Relaxed crystal structures

MnFe2O4 (Fd-3m), relaxed in r2SCAN+U:
{"group": "Fd-3m", "origin": 2, "cell": {"a": 8.533}, "sites": [["Mn", "8a", 0.125, 0.125, 0.125], ["Fe", "16d", 0.5, 0.5, 0.5], ["O", "32e", 0.2613, 0.2613, 0.2613]]}

MnFe2O4 (Imma), relaxed in r2SCAN+U:
{"group": "Imma", "cell": {"a": 6.011, "b": 5.987, "c": 8.527}, "sites": [["Mn", "4a", 0, 0, 0], ["Fe", "4d", 0.25, 0.25, 0.75], ["Fe", "4e", 0, 0.25, 0.3826], ["O", "8h", 0, 0.9844, 0.2521], ["O", "8i", 0.2481, 0.25, 0.9865]]}
